Relaxed structures: R-3m La2GeI2(0001) on Fddd Sc2S3(001)

7 cells of La2GeI2(0001) on 3 of Sc2S3(001), with [10-10] along [100]; the film is strained by −0.6% and −4.8% in the plane and +2.5% along its normal. The learned potential PET-MAD placed the film on the substrate, for up to three pairs of terminations. DFT then relaxed up to 6 Å on each side of the interface, with the rest of the substrate held and the rest of the film rigid, and the same atoms of each slab alone.

The interface (21 Ge, 42 I, 42 La, 72 S and 48 Sc atoms), relaxed in r2SCAN+rVV10:
225
Lattice="-4.2809 6.0181 0 -10.5499 -12.0362 0 0 0 67.2" pbc="T T F"
S -10.721 -7.605 7.166
S -12.572 -4.429 7.17
S -6.202 -4.429 7.17
S -8.631 -1.587 7.166
S -2.26 -1.587 7.166
S -4.112 1.589 7.17
Sc -12.691 -9.023 7.43
Sc -10.602 -3.004 7.43
Sc -4.231 -3.004 7.43
Sc -9.508 -9.026 8.906
Sc -11.646 -6.016 8.942
Sc -5.276 -6.016 8.942
Sc -7.418 -3.007 8.906
Sc -3.186 0.002 8.942
Sc -5.329 3.011 8.906
S -13.748 -7.52 9.036
S -7.378 -7.52 9.036
S -9.549 -4.514 9.035
S -5.288 -1.502 9.036
S -7.459 1.504 9.035
S -1.088 1.504 9.035
S -10.591 -7.589 10.771
S -12.699 -4.445 10.77
S -6.329 -4.445 10.77
S -8.501 -1.571 10.771
S -2.131 -1.571 10.771
S -4.239 1.573 10.77
Sc -10.601 -3.009 10.886
Sc -4.231 -3.009 10.886
Sc -2.141 3.01 10.886
Sc -9.505 -9.027 12.648
Sc -7.415 -3.009 12.648
Sc -5.326 3.009 12.648
S -11.62 -10.465 12.706
S -7.39 -7.589 12.706
S -9.531 -4.447 12.706
S -5.3 -1.571 12.706
S -7.441 1.571 12.706
S -3.211 4.447 12.706
Sc -8.46 -6.018 14.44
Sc -6.371 0 14.44
Sc 0 0 14.44
S -10.542 -7.57 14.493
S -12.749 -4.467 14.493
S -6.379 -4.466 14.493
Sc -10.601 -3.009 14.546
Sc -4.23 -3.009 14.546
S -8.452 -1.552 14.493
S -2.082 -1.552 14.493
S -4.289 1.552 14.493
Sc -2.14 3.009 14.546
S -11.557 -10.554 16.28
Sc -9.505 -9.027 16.338
S -7.453 -7.501 16.28
S -9.468 -4.535 16.28
Sc -7.415 -3.009 16.338
S -5.363 -1.483 16.28
S -7.378 1.483 16.28
Sc -5.326 3.009 16.338
S -3.273 4.535 16.28
S -10.512 -7.545 18.22
Sc -8.46 -6.018 18.161
S -12.778 -4.492 18.22
S -6.408 -4.492 18.22
S -8.423 -1.527 18.22
S -2.052 -1.526 18.22
Sc -6.371 0 18.161
Sc 0 0 18.161
S -4.318 1.527 18.22
S -7.423 -7.476 20.006
Sc -11.646 -6.018 19.953
Sc -5.275 -6.018 19.953
S -9.497 -4.561 20.006
S -5.334 -1.457 20.006
Sc -3.185 0 19.953
S -7.407 1.457 20.006
S -1.037 1.457 20.006
S -3.244 4.561 20.006
Sc -9.505 -9.027 20.059
Sc -7.415 -3.009 20.059
Sc -5.326 3.009 20.059
S -10.575 -7.456 21.793
S -12.716 -4.58 21.793
S -6.345 -4.58 21.793
S -8.486 -1.438 21.793
S -2.115 -1.438 21.793
S -4.255 1.438 21.793
Sc -8.46 -6.018 21.852
Sc -6.371 0 21.852
Sc 0 0 21.852
Sc -11.644 -6.016 23.612
Sc -5.275 -6.018 23.614
Sc -3.184 -0.001 23.61
S -7.365 -7.472 23.713
S -13.751 -7.449 23.714
S -9.533 -4.589 23.722
S -5.29 -1.437 23.713
S -1.083 1.44 23.713
S -7.464 1.454 23.708
S -10.587 -7.531 25.469
S -12.674 -4.545 25.512
S -6.315 -4.54 25.505
Sc -10.584 -3.032 25.532
Sc -4.239 -2.993 25.536
S -8.496 -1.498 25.482
S -2.158 -1.463 25.513
Sc -6.38 0.017 25.55
S -4.25 1.521 25.455
Sc -2.145 3.016 25.498
Sc -8.44 -6.042 25.569
Sc -0.004 0.008 25.583
Sc -11.618 -6.07 27.126
Sc -9.53 -0.022 27.128
Sc -3.229 0.066 27.117
S -13.642 -7.467 27.281
S -7.241 -7.48 27.292
S -9.634 -4.617 27.292
S -5.198 -1.407 27.286
S -7.56 1.453 27.282
S -1.207 1.463 27.284
I -11.05 -7.805 30.125
I -4.158 1.563 30.098
I -7.415 -5.238 30.23
I -7.857 -1.017 30.154
I -11.463 -3.586 30.27
I -3.794 -2.72 30.316
I -0.198 -0.157 30.322
La -8.58 -7.526 32.319
La -12.532 -5.829 32.346
La -4.952 -4.968 32.341
La -8.922 -3.246 32.324
La -5.296 -0.664 32.306
La -1.661 1.926 32.302
La -5.6 3.619 32.344
Ge -9.71 -9.801 34.034
Ge -6.407 -2.926 34.039
Ge -2.781 -0.346 34.024
Ge -10.024 -5.513 34.057
Ge -10.359 -1.216 34.051
Ge -6.722 1.354 34.061
Ge -3.096 3.932 34.062
La -11.149 -7.774 35.763
La -7.523 -5.195 35.763
La -11.476 -3.475 35.763
La -3.897 -2.615 35.763
La -7.85 -0.896 35.763
La -0.271 -0.036 35.763
La -4.224 1.683 35.763
I -8.64 -7.467 37.883
I -12.593 -5.747 37.883
I -5.014 -4.887 37.883
I -8.967 -3.168 37.883
I -5.341 -0.589 37.883
I -1.715 1.99 37.883
I -5.669 3.71 37.883
I -9.689 -9.82 41.305
I -10.017 -5.522 41.305
I -6.391 -2.942 41.305
I -10.344 -1.223 41.305
I -2.765 -0.363 41.305
I -6.718 1.356 41.305
I -3.093 3.935 41.305
La -11.136 -7.79 43.423
La -7.51 -5.211 43.423
La -11.464 -3.492 43.423
La -3.885 -2.632 43.423
La -7.838 -0.913 43.423
La -0.259 -0.053 43.423
La -4.212 1.667 43.423
Ge -8.615 -7.497 45.136
Ge -12.568 -5.778 45.136
Ge -4.989 -4.918 45.136
Ge -8.942 -3.199 45.136
Ge -5.316 -0.619 45.136
Ge -1.69 1.96 45.136
Ge -5.644 3.679 45.136
La -9.722 -9.78 46.851
La -10.049 -5.481 46.851
La -6.423 -2.902 46.851
La -10.377 -1.183 46.851
La -2.797 -0.323 46.851
La -6.751 1.397 46.851
La -3.125 3.976 46.851
I -11.166 -7.753 48.971
I -7.54 -5.174 48.971
I -11.493 -3.454 48.971
I -3.914 -2.595 48.971
I -7.868 -0.875 48.971
I -0.288 -0.016 48.971
I -4.242 1.704 48.971
I -8.59 -7.528 52.392
I -12.543 -5.808 52.392
I -4.964 -4.948 52.392
I -8.917 -3.229 52.392
I -5.292 -0.65 52.392
I -1.666 1.929 52.392
I -5.619 3.649 52.392
La -9.709 -9.797 54.51
La -10.037 -5.498 54.51
La -6.411 -2.919 54.51
La -10.364 -1.199 54.51
La -2.785 -0.34 54.51
La -6.739 1.38 54.51
La -3.113 3.959 54.51
Ge -11.147 -7.777 56.234
Ge -7.521 -5.198 56.234
Ge -11.475 -3.478 56.234
Ge -3.896 -2.619 56.234
Ge -7.849 -0.899 56.234
Ge -0.27 -0.04 56.234
Ge -4.223 1.68 56.234
La -8.632 -7.475 57.943
La -12.585 -5.756 57.943
La -5.006 -4.896 57.943
La -8.959 -3.176 57.943
La -5.333 -0.597 57.943
La -1.708 1.982 57.943
La -5.661 3.701 57.943
I -9.758 -9.729 60.068
I -10.086 -5.43 60.068
I -6.46 -2.851 60.068
I -10.413 -1.132 60.068
I -2.834 -0.272 60.068
I -6.787 1.448 60.068
I -3.162 4.027 60.068

The strained slab of R-3m La2GeI2(0001) alone (21 Ge, 42 I and 42 La atoms), relaxed in r2SCAN+rVV10:
105
Lattice="-4.2809 6.0181 0 -10.5499 -12.0362 0 0 0 43.2" pbc="T T F"
I -11.07 -7.884 6.67
I -7.444 -5.305 6.67
I -11.397 -3.586 6.671
I -3.818 -2.726 6.671
I -7.771 -1.007 6.67
I -0.192 -0.148 6.67
I -4.146 1.573 6.67
La -8.57 -7.559 8.789
La -12.524 -5.839 8.789
La -4.945 -4.98 8.789
La -8.898 -3.26 8.789
La -5.272 -0.681 8.789
La -1.646 1.898 8.788
La -5.6 3.618 8.789
Ge -9.687 -9.831 10.509
Ge -10.014 -5.533 10.509
Ge -6.389 -2.953 10.508
Ge -10.342 -1.234 10.509
Ge -2.763 -0.374 10.509
Ge -6.717 1.345 10.509
Ge -3.091 3.924 10.509
La -11.131 -7.797 12.225
La -7.505 -5.218 12.225
La -11.458 -3.499 12.225
La -3.879 -2.639 12.225
La -7.832 -0.92 12.225
La -0.253 -0.06 12.225
La -4.207 1.66 12.225
I -8.622 -7.49 14.345
I -12.575 -5.771 14.345
I -4.996 -4.911 14.345
I -8.949 -3.191 14.345
I -5.324 -0.612 14.345
I -1.698 1.967 14.345
I -5.651 3.686 14.345
I -9.671 -9.844 17.767
I -9.999 -5.545 17.767
I -6.373 -2.966 17.767
I -10.326 -1.246 17.767
I -2.747 -0.387 17.767
I -6.701 1.333 17.767
I -3.075 3.912 17.767
La -11.118 -7.814 19.885
La -7.492 -5.235 19.885
La -11.446 -3.515 19.885
La -3.867 -2.656 19.885
La -7.82 -0.936 19.885
La -0.241 -0.076 19.885
La -4.194 1.643 19.885
Ge -8.597 -7.521 21.598
Ge -12.55 -5.801 21.598
Ge -4.971 -4.942 21.598
Ge -8.924 -3.222 21.598
Ge -5.298 -0.643 21.598
Ge -1.673 1.936 21.598
Ge -5.626 3.656 21.598
La -9.704 -9.803 23.313
La -10.031 -5.505 23.313
La -6.406 -2.926 23.313
La -10.359 -1.206 23.313
La -2.78 -0.346 23.313
La -6.733 1.373 23.313
La -3.107 3.952 23.313
I -11.148 -7.777 25.433
I -7.522 -5.197 25.433
I -11.476 -3.478 25.433
I -3.897 -2.618 25.433
I -7.85 -0.899 25.433
I -0.271 -0.039 25.433
I -4.224 1.681 25.433
I -8.572 -7.551 28.854
I -12.525 -5.832 28.854
I -4.946 -4.972 28.854
I -8.899 -3.252 28.854
I -5.274 -0.673 28.854
I -1.648 1.906 28.854
I -5.601 3.625 28.854
La -9.691 -9.82 30.972
La -10.019 -5.521 30.972
La -6.393 -2.942 30.972
La -10.347 -1.223 30.972
La -2.767 -0.363 30.972
La -6.721 1.356 30.972
La -3.095 3.936 30.972
Ge -11.129 -7.801 32.696
Ge -7.504 -5.221 32.696
Ge -11.457 -3.502 32.696
Ge -3.878 -2.642 32.696
Ge -7.831 -0.923 32.696
Ge -0.252 -0.063 32.696
Ge -4.205 1.656 32.696
La -8.614 -7.499 34.405
La -12.567 -5.779 34.405
La -4.988 -4.919 34.405
La -8.941 -3.2 34.405
La -5.316 -0.621 34.405
La -1.69 1.958 34.405
La -5.643 3.678 34.405
I -9.74 -9.752 36.53
I -10.068 -5.454 36.53
I -6.442 -2.874 36.53
I -10.396 -1.155 36.53
I -2.816 -0.295 36.53
I -6.77 1.424 36.53
I -3.144 4.003 36.53
